Relaxed structures: Fm-3m HfC(100) on Pnma Ba3GeO(010)

5 cells of HfC(100) on 1 of Ba3GeO(010), with [031] along [001]; the film is strained by +3.6% and +2.5% in the plane and −0.9% along its normal. The learned potential PET-MAD placed the film on the substrate, for up to three pairs of terminations. DFT then relaxed up to 6 Å on each side of the interface, with the rest of the substrate held and the rest of the film rigid, and the same atoms of each slab alone.

The interface (30 Ba, 25 C, 10 Ge, 25 Hf and 10 O atoms), relaxed in r2SCAN+rVV10:
100
Lattice="7.5074 0 0 0 7.5859 0 0 0 51.2" pbc="T T F"
O 4.145 3.684 6.702
Ba 5.199 1.669 6.764
Ba 5.694 5.381 6.871
Ba 2.91 3.92 8.842
Ba 0.664 0.147 9.022
Ge 7.208 3.423 9
Ge 3.862 7.307 9.098
Ba 5.843 5.399 11.229
Ba 5.333 1.646 11.254
O 0.057 7.572 11.584
O 3.684 3.782 11.679
Ba 1.61 2.164 12.074
Ba 2.143 5.957 12.074
Ge 3.682 0.236 14.347
Ba 4.296 3.687 14.347
Ge 0.071 4.029 14.347
Ba 6.965 7.48 14.347
Ba 1.61 2.164 16.62
Ba 2.143 5.957 16.62
O 0 0 17.022
O 3.754 3.793 17.022
Ba 5.364 1.629 17.425
Ba 5.897 5.422 17.425
Ba 0.542 0.106 19.697
Ge 7.436 3.557 19.697
Ba 3.212 3.899 19.697
Ge 3.825 7.35 19.697
Ba 5.364 1.629 21.97
Ba 5.897 5.422 21.97
O 0 0 22.373
O 3.754 3.793 22.373
Ba 1.61 2.164 22.775
Ba 2.143 5.957 22.775
Ge 3.682 0.236 25.048
Ba 4.296 3.687 25.048
Ge 0.071 4.029 25.048
Ba 6.965 7.48 25.048
Ba 1.61 2.164 27.32
Ba 2.143 5.957 27.32
O 3.715 3.805 27.606
O 0.037 0.017 27.803
Ba 5.316 1.725 28.123
Ba 5.783 5.465 28.148
Ge 3.804 7.3 30.203
Ge 7.277 3.466 30.263
Ba 0.635 0.177 30.357
Ba 2.855 4.057 30.964
Ba 5.223 1.586 32.507
Ba 6.023 5.351 32.526
O 4.242 3.771 33.105
Hf 4.103 3.836 35.185
C 0.379 0.046 35.332
C 4.893 1.524 35.331
C 6.44 4.61 35.323
Hf 2.644 0.769 35.44
C 1.871 3.08 35.364
C 3.396 6.144 35.354
Hf 7.199 2.335 35.461
Hf 1.13 5.36 35.456
Hf 5.644 6.904 35.516
C 2.64 0.811 37.616
Hf 4.884 1.611 37.645
C 7.144 2.328 37.618
Hf 1.929 3.089 37.64
C 4.152 3.833 37.633
Hf 6.367 4.582 37.641
C 1.156 5.363 37.622
Hf 3.399 6.082 37.647
C 5.65 6.864 37.639
Hf 0.404 0.049 37.671
C 0.396 0.045 39.928
Hf 2.647 0.806 39.928
C 4.9 1.562 39.928
Hf 7.151 2.323 39.928
C 1.897 3.08 39.928
Hf 4.148 3.84 39.928
C 6.402 4.597 39.928
Hf 1.145 5.357 39.928
C 3.399 6.114 39.928
Hf 5.65 6.874 39.928
Hf 0.396 0.046 42.192
C 2.646 0.807 42.236
Hf 4.901 1.563 42.192
C 7.15 2.325 42.236
Hf 1.897 3.08 42.192
C 4.147 3.842 42.236
Hf 6.402 4.598 42.192
C 1.144 5.359 42.236
Hf 3.399 6.115 42.192
C 5.648 6.876 42.236
Hf 2.647 0.806 44.422
Hf 7.151 2.323 44.422
Hf 4.148 3.84 44.422
Hf 1.145 5.358 44.422
Hf 5.649 6.875 44.422
C 0.395 0.049 44.493
C 4.899 1.567 44.493
C 1.896 3.084 44.493
C 6.401 4.601 44.493
C 3.398 6.118 44.493

The strained slab of Fm-3m HfC(100) alone (25 C and 25 Hf atoms), relaxed in r2SCAN+rVV10:
50
Lattice="7.5074 0 0 0 7.5859 0 0 0 22.4" pbc="T T F"
C 0.403 0.05 6.654
Hf 2.655 0.809 6.703
C 4.907 1.567 6.654
Hf 7.16 2.326 6.703
C 1.905 3.085 6.654
Hf 4.157 3.844 6.703
C 6.409 4.602 6.654
Hf 1.154 5.361 6.703
C 3.406 6.119 6.654
Hf 5.658 6.878 6.703
Hf 0.403 0.051 8.916
C 2.655 0.809 8.899
Hf 4.908 1.568 8.916
C 7.16 2.326 8.899
Hf 1.905 3.085 8.916
C 4.157 3.844 8.899
Hf 6.409 4.602 8.916
C 1.154 5.361 8.899
Hf 3.406 6.119 8.916
C 5.658 6.878 8.899
C 0.404 0.05 11.2
Hf 2.655 0.81 11.201
C 4.909 1.567 11.2
Hf 7.159 2.327 11.201
C 1.906 3.084 11.2
Hf 4.157 3.844 11.201
C 6.41 4.601 11.2
Hf 1.154 5.361 11.201
C 3.407 6.118 11.2
Hf 5.658 6.879 11.201
Hf 0.404 0.05 13.465
C 2.654 0.812 13.508
Hf 4.909 1.567 13.465
C 7.158 2.329 13.508
Hf 1.906 3.085 13.465
C 4.155 3.846 13.508
Hf 6.41 4.602 13.465
C 1.152 5.363 13.508
Hf 3.407 6.119 13.465
C 5.657 6.88 13.508
Hf 2.655 0.81 15.694
Hf 7.159 2.327 15.694
Hf 4.156 3.845 15.694
Hf 1.153 5.362 15.694
Hf 5.658 6.879 15.694
C 0.403 0.054 15.765
C 4.907 1.571 15.765
C 1.905 3.088 15.765
C 6.409 4.605 15.765
C 3.406 6.122 15.765
